Relaxed surfaces of In4BAl15As20 (P1)

Miller indices refer to the conventional cell with roughly a = 7.0 Å, b = 13.2 Å, c = 10.6 Å, alpha = 90.0°, beta = 109.1°, gamma = 90.0°. A slab's termination, or an adsorbate's site, needn't be the most stable one. Unless it was free, the lattice is the bulk crystal's, which may come from another functional.

A (001) slab (30 Al, 40 As, 2 B and 8 In atoms), relaxed in r2SCAN+rVV10 with the first 40 atoms held:
80
Lattice="6.9593 0 0 0.0034 13.2345 0 0 0 32.8174" pbc="T T F"
As 5.846 5.765 11.423
As 5.803 12.364 11.488
As 4.583 2.434 13.208
As 4.601 9.067 13.229
Al 2.323 3.316 13.288
As 2.337 5.777 13.289
Al 2.318 9.918 13.29
As 2.283 12.379 13.29
Al 4.635 6.619 13.353
Al 4.597 -0.001 13.453
As 1.292 2.436 15.307
Al 1.206 6.615 15.292
As 1.291 9.082 15.338
Al 1.206 0.002 15.357
In 5.777 3.256 15.377
As 5.832 5.884 15.353
In 5.791 9.992 15.373
As 5.731 12.624 15.608
As 2.385 5.679 17.209
As 2.64 12.453 17.237
Al 2.367 3.22 17.333
Al 4.629 6.58 17.341
Al 2.393 9.987 17.327
B 4.638 13.23 17.356
As 4.592 2.152 17.458
As 4.596 9.004 17.46
As 5.568 12.462 19.129
As 1.139 2.602 19.336
As 5.662 5.678 19.337
In 1.146 6.633 19.313
As 1.128 9.28 19.304
Al 5.741 9.992 19.34
In 1.159 13.219 19.31
Al 5.744 3.216 19.363
Al 2.325 3.316 21.34
Al 4.641 6.615 21.349
As 4.633 9.087 21.339
Al 2.325 9.922 21.339
Al 4.602 13.228 21.307
As 4.608 2.446 21.378
As 5.76 5.706 6.879
As 1.282 9.076 7.065
As 6.1 12.576 7.173
As 1.168 2.101 7.363
Al 6.181 3.481 7.701
Al 0.753 6.82 7.678
Al 6.282 10.242 7.762
B 0.785 0.203 7.954
In 4.69 6.572 9.163
As 4.616 9.246 9.225
Al 2.23 9.928 9.164
As 2.11 12.444 9.169
In 4.648 0.026 9.267
As 4.6 2.64 9.313
Al 2.228 3.229 9.272
As 2.197 5.708 9.262
Al 1.118 0.003 11.315
As 1.144 2.458 11.334
Al 5.817 3.32 11.323
Al 1.172 6.621 11.313
As 1.175 9.094 11.259
Al 5.807 9.915 11.295
As 2.344 5.774 21.495
As 2.317 12.369 21.5
As 1.096 2.456 23.28
As 1.098 9.058 23.276
As 5.796 12.375 23.307
Al 5.752 3.274 23.42
As 5.806 5.768 23.371
Al 5.753 9.883 23.404
Al 1.153 0 23.494
Al 1.175 6.604 23.502
Al 4.284 0.304 24.857
Al 4.299 6.925 24.904
In 2.675 3.609 25.021
In 2.667 10.232 25.009
As 4.929 2.491 25.592
As 4.927 9.135 25.588
As 2.192 6.058 25.668
As 2.184 12.681 25.651

A (001) slab (30 Al, 40 As, 2 B and 8 In atoms), relaxed in r2SCAN+rVV10 with the first 40 atoms held:
80
Lattice="6.9593 0 0 0.0034 13.2345 0 0 0 32.7491" pbc="T T F"
Al 5.806 3.317 11.368
As 5.82 5.779 11.369
Al 1.159 6.62 11.433
Al 5.801 9.92 11.37
As 5.766 12.381 11.37
Al 1.12 0.001 11.533
Al 4.689 0.004 13.437
As 4.775 2.437 13.387
As 2.355 5.886 13.433
Al 4.689 6.617 13.372
As 4.774 9.084 13.418
In 2.301 3.258 13.457
In 2.315 9.994 13.453
As 2.255 12.626 13.688
As 5.868 5.68 15.29
As 6.122 12.455 15.317
Al 5.85 3.222 15.413
Al 1.152 6.582 15.422
Al 5.876 9.989 15.407
B 1.161 13.231 15.436
As 1.116 2.154 15.538
As 1.119 9.005 15.54
As 2.092 12.464 17.209
As 4.622 2.603 17.416
Al 2.268 3.217 17.443
As 2.186 5.68 17.417
In 4.629 6.634 17.393
As 4.611 9.281 17.384
Al 2.265 9.993 17.421
In 4.642 13.22 17.39
Al 5.808 3.317 19.42
Al 1.164 6.616 19.429
As 1.156 9.089 19.419
Al 5.808 9.923 19.42
Al 1.125 13.23 19.387
As 1.131 2.448 19.459
As 5.846 5.765 19.543
As 5.803 12.364 19.608
As 4.583 2.434 21.327
As 4.601 9.067 21.348
As 1.285 2.729 7.097
As 5.514 5.826 7.137
As 1.285 9.394 7.104
As 5.492 12.451 7.163
In 0.804 6.939 7.739
In 0.779 0.306 7.825
Al 6.136 3.618 7.829
Al 6.123 10.245 7.847
Al 2.294 3.309 9.255
Al 4.678 6.58 9.316
Al 2.298 9.925 9.276
Al 4.644 13.216 9.329
As 4.62 2.471 9.363
As 4.62 9.07 9.366
As 2.372 5.766 9.477
As 2.356 12.374 9.585
As 1.127 2.447 11.253
As 1.141 9.081 11.28
Al 2.325 3.334 21.385
Al 2.304 9.906 21.415
As 2.263 12.372 21.402
As 2.318 5.795 21.451
Al 4.635 6.616 21.472
Al 4.572 13.231 21.52
As 1.244 2.467 23.393
Al 1.215 0.03 23.479
In 5.731 3.28 23.542
As 5.827 5.915 23.521
As 1.282 9.052 23.495
Al 1.256 6.557 23.56
In 5.75 9.933 23.598
As 5.74 12.603 23.638
B 4.306 0.238 24.829
Al 2.718 3.429 25.022
Al 2.833 10.181 24.983
Al 4.263 6.885 25.095
As 2.6 12.552 25.389
As 4.62 2.08 25.608
As 2.259 5.709 25.653
As 4.737 9.087 25.903

A (10-1) slab (30 Al, 40 As, 2 B and 8 In atoms), relaxed in r2SCAN+rVV10 with the first 32 atoms held:
80
Lattice="10.6242 0 0 0.0008 13.2345 0 0 0 26.645" pbc="T T F"
Al 6.393 0.002 11.178
As 6.434 4.143 11.197
Al 6.446 6.615 11.202
As 6.464 10.784 11.163
As 8.683 0.852 11.61
Al 8.694 3.313 11.644
As 8.701 7.454 11.663
Al 8.695 9.916 11.651
As 2.756 4.227 12.432
As 2.754 11.078 12.431
B 2.671 0.001 12.505
Al 2.655 6.65 12.502
As 4.651 0.768 12.804
As 4.88 7.552 12.826
Al 4.908 3.239 12.899
Al 4.931 10.015 12.896
Al 9.596 13.232 13.746
As 9.384 4.164 13.821
Al 9.513 6.612 13.814
As 9.359 10.797 13.813
As 1.377 0.606 14.11
In 1.175 3.238 14.244
In 1.175 9.974 14.231
As 1.17 7.346 14.29
As 5.641 3.95 15.128
In 5.656 6.597 15.143
As 5.676 10.628 15.129
In 5.657 0.011 15.154
As 8.132 0.866 15.526
Al 7.956 3.307 15.593
As 8.086 7.465 15.589
Al 7.957 9.914 15.594
As 6.983 4.074 6.994
As 6.999 10.725 6.983
As 9.727 7.158 7.516
As 9.824 0.57 7.562
Al 7.524 6.26 7.769
Al 7.611 12.88 7.799
In 9.088 3.004 8.031
In 9.075 9.605 8.009
As 3.289 3.78 8.308
As 3.305 10.47 8.26
As 5.844 0.894 8.935
Al 5.632 3.389 8.942
Al 5.633 10.017 8.921
In 3.514 6.23 8.98
As 5.802 7.498 8.963
In 3.557 12.881 9.017
Al 10.196 6.622 9.864
Al 10.252 13.228 9.911
As 10.34 4.152 10.021
As 10.307 10.767 10.004
Al 2.005 3.253 10.323
Al 2.01 10.026 10.278
As 1.788 7.555 10.408
As 1.877 0.779 10.685
Al 1.854 0.001 16.536
As 1.955 4.156 16.607
Al 1.783 6.639 16.59
As 1.936 10.782 16.62
As 4.046 7.516 17.046
Al 4.21 9.985 16.986
Al 4.221 3.289 17.07
As 4.142 0.787 17.181
Al 8.766 0.058 17.747
Al 0.178 2.989 17.728
As 8.793 10.804 17.748
As 8.71 4.215 17.806
Al 0.228 9.551 17.764
Al 8.768 6.752 17.861
As 0.407 0.741 18.372
As 0.435 7.326 18.499
B 5.401 13.022 18.452
Al 5.394 6.408 18.707
Al 6.873 3.016 18.87
Al 6.955 9.776 18.933
As 4.97 11.124 19.025
As 6.989 0.657 19.344
As 4.827 4.153 19.282
As 7.265 7.517 19.676

A (100) slab (30 Al, 40 As, 2 B and 8 In atoms), relaxed in r2SCAN+rVV10 with the first 32 atoms held:
80
Lattice="10.6262 0 0 0.003 13.2345 0 0 0 26.7" pbc="T T F"
In 2.622 0.014 11.111
As 2.627 3.953 11.08
In 2.629 6.6 11.101
As 2.654 10.631 11.103
Al 0.344 3.246 11.627
As 0.236 7.554 11.582
Al 0.359 10.013 11.606
As 0.178 0.78 11.83
As 6.362 10.799 12.348
Al 6.587 0 12.442
As 6.375 4.166 12.37
Al 6.482 6.615 12.444
As 4.336 0.869 12.935
Al 4.157 3.31 12.878
Al 4.159 9.917 12.879
As 4.262 7.468 12.955
Al 10.252 6.652 13.745
As 10.375 11.08 13.75
B 10.262 0.003 13.757
As 10.374 4.229 13.752
As 8.252 0.609 14.217
In 8.011 3.24 14.197
As 7.979 7.349 14.23
In 8.02 9.977 14.187
Al 3.38 0.004 15.018
As 3.447 10.786 15.049
As 3.401 4.144 15.058
Al 3.408 6.617 15.07
As 1.006 0.77 15.217
As 1.172 7.554 15.376
Al 1.149 3.24 15.45
Al 1.171 10.017 15.462
As 2.136 4.142 6.867
As 2.097 11.136 7.188
As 10.086 7.286 7.438
As 10.525 0.473 7.7
Al 1.642 6.328 7.662
B 1.77 12.969 7.935
In 0.152 3.02 8.037
In 0.064 9.749 7.96
As 5.768 4.037 8.249
As 5.828 10.668 8.222
As 3.349 0.825 8.669
As 3.46 7.558 8.705
Al 3.472 3.377 8.788
Al 5.505 6.284 8.937
Al 3.557 10.071 8.865
Al 5.498 12.892 8.937
Al 9.478 6.657 9.739
As 9.416 4.177 9.936
Al 9.512 13.198 9.878
As 9.368 10.769 9.957
As 7.206 0.864 10.19
Al 7.097 3.349 10.164
As 7.183 7.459 10.23
Al 7.077 9.939 10.17
Al 7.296 0.015 16.469
As 7.141 4.173 16.518
Al 7.243 6.651 16.493
As 7.145 10.787 16.545
As 4.936 0.848 16.749
As 4.918 7.457 16.825
Al 4.859 3.333 16.895
Al 4.86 9.946 16.904
In 0.266 0.079 17.705
Al 8.82 2.937 17.71
As 0.361 4.022 17.672
Al 8.831 9.538 17.71
As 0.36 10.639 17.717
In 0.31 6.715 17.767
As 8.468 0.737 18.477
As 8.485 7.337 18.473
Al 3.703 6.368 18.63
Al 3.731 12.979 18.561
Al 2.188 2.985 18.903
Al 2.194 9.596 18.942
As 4.278 4.096 19.149
As 4.287 10.72 19.151
As 1.889 0.759 19.687
As 1.891 7.387 19.794

A (102) slab (45 Al, 60 As, 3 B and 12 In atoms), relaxed in r2SCAN+rVV10 with the first 40 atoms held:
120
Lattice="13.2345 0 0 -0.006 20.0896 0 0 0 22.8507" pbc="T T F"
As 0.768 8.949 10.648
As 0.854 0.988 10.904
Al 3.315 1.018 10.921
As 7.456 1.036 10.931
Al 9.917 1.025 10.923
Al 3.309 5.036 10.942
Al 9.915 5.037 10.943
As 7.552 8.928 10.876
Al 3.238 8.994 10.918
Al 10.014 8.986 10.939
As 7.55 13.18 10.873
Al 3.242 13.128 10.978
Al 10.009 13.104 10.971
As 0.775 13.386 11.023
In 3.236 17.048 10.984
In 9.972 17.035 10.981
As 7.344 17.093 10.987
As 0.868 4.937 11.102
As 7.467 5.008 11.068
As 0.604 16.877 11.157
As 4.165 3.026 12.009
As 10.798 3.023 11.983
Al 6.614 2.995 12.135
Al 0.002 7.023 12.051
As 4.143 7.035 12.095
Al 6.615 7.037 12.108
As 10.784 6.995 12.117
As 3.95 11.044 12.058
As 10.627 11.039 12.093
In 0.011 11.067 12.079
In 6.597 11.056 12.075
B -0.001 15.057 12.125
Al 6.648 15.057 12.108
Al 6.612 19.145 12.1
Al -0.001 2.913 12.203
As 4.225 14.969 12.194
As 11.076 14.969 12.191
Al 13.225 19.114 12.157
As 4.145 19.195 12.183
As 10.792 19.213 12.157
As 0.701 2.909 7.127
As 7.304 2.884 7.116
As 7.461 7.18 7.106
As 7.192 11.08 7.245
As 7.299 15.103 7.226
As 0.703 15.019 7.29
As 7.313 19.065 7.299
As 0.586 7.418 7.425
As 0.683 18.992 7.409
As 0.382 10.848 7.603
In 9.63 11.02 7.93
Al 9.489 2.941 7.958
Al 2.89 2.965 7.967
Al 2.857 7.102 8.041
Al 9.65 7.06 7.961
In 2.879 11.02 8.007
Al 2.939 15.095 7.992
Al 9.519 15.131 7.969
Al 2.938 19.088 8.015
Al 9.553 19.093 7.984
As 10.816 17.093 8.425
Al 0.083 0.987 8.545
Al 6.708 0.986 8.548
As 4.018 5.034 8.543
In 6.733 5.055 8.496
Al 6.768 9.04 8.527
Al 6.722 13.12 8.538
As 4.198 17.093 8.47
As 4.181 1.002 8.586
As 10.79 0.995 8.592
As 10.653 4.969 8.58
In 0.089 5.051 8.562
As 10.808 13.211 8.647
Al 6.712 17.067 8.575
As 4.272 8.938 8.659
As 11.05 8.942 8.673
B 0.002 9.044 8.672
Al 0.043 13.094 8.673
As 4.201 13.159 8.672
Al 0.074 16.97 8.677
As 0.796 14.991 14.091
As 0.863 6.989 14.396
As 7.483 7.045 14.447
As 7.56 14.965 14.406
As 7.542 19.202 14.421
As 7.364 3.032 14.509
In 10.056 3.044 14.532
Al 3.393 7.057 14.475
Al 10.022 7.06 14.495
Al 3.399 11.056 14.488
Al 10.02 11.059 14.504
Al 3.302 15.019 14.459
Al 10.092 15.011 14.511
Al 10.062 19.053 14.513
Al 3.332 19.165 14.548
As 0.812 19.434 14.484
As 0.663 2.81 14.585
In 3.367 2.97 14.566
As 0.9 10.989 14.616
As 7.499 11.037 14.619
B 12.939 1.02 14.942
Al 12.862 13.013 14.973
Al 6.215 1 15.119
Al 12.815 4.989 15.061
Al 6.193 5.084 15.077
Al 6.245 9.031 15.078
Al 12.867 8.983 15.073
Al 6.231 13.043 15.053
In 6.185 17.073 15.119
In 12.865 17.155 15.083
As 11.104 0.9 15.629
As 4.003 9.053 15.752
As 10.628 9.054 15.764
As 10.676 13.029 15.817
As 3.992 13.062 15.773
As 10.453 17.039 15.846
As 3.727 17.059 15.766
As 3.993 5.155 15.895
As 10.645 5.176 15.934
As 4.059 0.888 16.019

A (10-3) slab (45 Al, 60 As, 3 B and 12 In atoms), relaxed in r2SCAN+rVV10 with the first 40 atoms held:
120
Lattice="13.2345 0 0 0.0029 20.0843 0 0 0 22.8192" pbc="T T F"
As 0.611 19 10.649
As 0.87 6.94 10.774
As 0.854 3.061 10.933
As 7.469 6.934 10.853
Al 3.311 7.029 10.94
Al 9.917 7.028 10.94
Al 3.242 11.098 10.9
Al 10.018 11.082 10.883
As 7.555 11.167 10.864
As 7.351 19.039 10.92
In 3.243 19.065 10.883
In 9.979 19.074 10.873
Al 3.315 3.031 10.951
As 7.456 3.013 10.961
Al 9.917 3.025 10.956
As 0.771 11.354 10.996
Al 3.247 15.004 10.97
Al 10.014 15.022 10.953
As 7.556 15.069 11.069
As 0.781 14.836 11.171
Al -0.001 0.973 11.95
As 10.786 5.032 12.048
As 4.23 13.03 11.957
As 11.081 13.032 11.957
Al 6.614 0.991 12.055
As 4.165 1.084 12.145
As 4.145 5.031 12.094
Al 6.617 5.019 12.089
Al 0.004 5.075 12.105
In 0.014 9.055 12.114
As 3.953 9.084 12.104
In 6.6 9.063 12.106
As 10.631 9.057 12.083
B 0.004 13.046 12.067
Al 6.653 13.06 12.076
As 4.152 16.952 12.142
Al 6.62 17.049 12.14
Al 13.232 17.015 12.084
As 10.798 1.108 12.155
As 10.799 16.966 12.171
As 0.488 4.924 7.134
As 0.717 12.997 7.103
As 7.297 12.954 7.086
As 7.452 17.21 7.12
As 7.066 4.985 7.178
As 7.442 1.017 7.297
As 7.327 9.03 7.253
As 0.706 9.08 7.325
As 0.592 17.417 7.431
As 0.611 0.757 7.548
In 9.493 5.021 7.848
In 2.906 5.004 7.855
Al 9.483 13.021 7.933
Al 9.663 17.123 7.918
Al 2.92 0.897 8.049
Al 9.688 0.939 7.985
Al 2.942 9.091 8.013
Al 9.554 9.083 7.982
Al 2.902 13.05 7.953
Al 2.877 17.153 7.993
Al 0.06 6.989 8.447
As 4.286 19.045 8.388
As 11.068 19.057 8.412
Al 6.685 7.022 8.501
Al 6.724 11.048 8.514
As 10.805 11.079 8.52
In 6.74 15.096 8.521
Al 6.787 19.095 8.509
As 4.191 2.877 8.627
Al 0.063 2.951 8.588
Al 6.712 2.982 8.573
As 4.199 7.126 8.626
As 10.806 7.125 8.622
Al 0.092 11.123 8.572
As 4.182 11.082 8.586
As 10.662 15.037 8.571
In 0.096 15.083 8.601
As 4.019 15.103 8.591
B 0.025 19.084 8.611
As 10.818 2.94 8.657
As 0.637 12.959 14.089
As 0.876 0.926 14.28
As 7.498 0.914 14.379
Al 10.073 4.999 14.42
As 7.555 5.139 14.392
As 0.819 5.352 14.429
In 3.321 13.035 14.445
As 0.888 17.072 14.406
Al 3.364 1.005 14.484
Al 10.003 1.009 14.504
Al 3.339 5.086 14.462
Al 3.35 8.958 14.527
Al 10.083 9.059 14.501
As 7.37 13.028 14.451
In 10.083 13.042 14.468
As 7.488 17.039 14.484
Al 3.41 17.083 14.51
Al 10.031 17.074 14.534
As 7.555 9.063 14.64
As 0.819 8.811 14.657
B 12.988 7.064 14.861
Al 12.834 15.054 14.921
Al 6.276 7.069 15.05
Al 12.821 10.901 15.009
Al 6.243 19.043 15.03
Al 12.859 19.061 14.992
In 6.188 3.039 15.136
In 12.854 3.096 15.083
Al 6.191 11.01 15.11
Al 6.186 15.063 15.057
As 11.101 7.01 15.398
As 3.743 3.05 15.795
As 10.438 3.031 15.834
As 4.061 6.997 15.793
As 4.016 19.102 15.763
As 10.647 19.099 15.772
As 3.962 10.916 15.866
As 10.669 10.937 15.934
As 3.987 15.143 15.89
As 10.704 15.158 15.906

A (20-1) slab (45 Al, 60 As, 3 B and 12 In atoms), relaxed in r2SCAN+rVV10 with the first 40 atoms held:
120
Lattice="13.2345 0 0 -0.0031 20.0786 0 0 0 22.8342" pbc="T T F"
As 10.796 14.173 10.65
As 4.143 6.042 10.7
Al 6.615 6.032 10.708
As 10.784 6.003 10.677
Al 0.002 6.074 10.668
As 4.227 9.921 10.662
As 11.078 9.923 10.66
B 0 10.025 10.703
Al 6.65 10.039 10.695
Al 13.231 13.928 10.664
Al 6.611 14.028 10.701
As 4.163 14.152 10.665
In 0.01 18.11 10.705
As 3.949 18.116 10.674
In 6.596 18.107 10.693
As 10.627 18.084 10.687
As 4.149 2.003 10.836
Al 6.617 2.05 10.752
As 10.796 2.035 10.839
Al 13.229 1.985 10.753
As 0.768 8.252 11.634
As 7.552 8.044 11.73
As 0.852 4.052 11.827
Al 3.238 8.041 11.808
Al 10.014 8.018 11.812
As 0.606 11.773 11.796
In 9.974 12.005 11.844
Al 3.244 0.015 11.939
Al 10.011 0.009 11.914
As 7.553 0.133 11.932
Al 3.313 4.052 11.862
As 7.454 4.053 11.882
Al 9.916 4.054 11.869
In 3.237 12.008 11.857
As 7.346 12.028 11.898
As 0.865 15.893 11.866
As 7.464 15.958 11.911
Al 3.306 16.081 11.872
Al 9.913 16.081 11.873
As 0.778 0.105 12.185
As 4.033 19.967 6.833
As 4.007 4.123 6.907
As 10.655 4.135 6.873
As 3.739 8.075 6.999
As 10.448 8.058 6.953
As 10.679 12.056 7.04
As 10.643 16.025 6.972
As 4.001 16.073 7.033
As 4 12.044 7.09
As 11.096 19.956 7.229
Al 12.816 3.855 7.746
Al 6.201 4 7.726
In 12.86 8.016 7.721
In 6.185 8.073 7.673
Al 6.245 16.093 7.734
Al 12.854 16.179 7.745
Al 6.209 20.031 7.686
Al 6.241 12.097 7.803
Al 12.873 12.132 7.857
B 12.939 20.014 7.9
Al 3.342 18.102 8.248
As 7.55 18.088 8.151
As 0.806 18.296 8.153
In 3.354 1.967 8.278
In 10.041 2.024 8.294
Al 3.381 6.027 8.316
Al 10.016 6.04 8.292
Al 10.101 10.056 8.332
Al 3.401 14.081 8.315
Al 10.027 14.059 8.297
As 0.882 14.159 8.341
Al 10.068 17.992 8.282
As 0.658 1.713 8.37
As 7.355 1.969 8.376
As 0.889 5.815 8.371
As 7.497 5.927 8.382
Al 3.317 10.065 8.385
As 7.569 10.167 8.399
As 7.488 14.098 8.364
As 0.805 10.156 8.74
Al 0.057 3.905 14.175
As 4.209 4.089 14.192
As 10.812 4.158 14.167
In 0.085 8.035 14.233
As 4.005 8.065 14.169
As 10.636 8.076 14.209
As 10.811 16 14.183
Al 0.075 16.118 14.179
As 4.187 16.08 14.219
As 4.265 19.973 14.196
As 11.057 19.964 14.173
B 0.009 20.05 14.156
Al 6.726 3.99 14.279
In 6.703 8.043 14.266
Al 0.065 12.036 14.256
Al 6.708 12.091 14.31
Al 6.734 16.086 14.275
Al 6.76 20.074 14.269
As 4.195 12.058 14.377
As 10.802 12.054 14.408
Al 2.904 18.079 14.725
Al 2.904 6.01 14.82
Al 2.949 14.076 14.799
Al 9.537 14.054 14.848
Al 9.689 18.04 14.779
In 2.856 1.963 14.872
In 9.639 1.969 14.916
Al 9.495 6.049 14.855
Al 2.89 10.095 14.886
Al 9.49 10.097 14.888
As 0.602 18.305 15.243
As 0.367 1.709 15.343
As 0.702 14.105 15.451
As 7.454 18.087 15.506
As 7.204 1.983 15.621
As 0.699 5.83 15.587
As 7.311 14.098 15.58
As 7.31 5.91 15.689
As 0.691 10.148 15.694
As 7.295 10.165 15.7
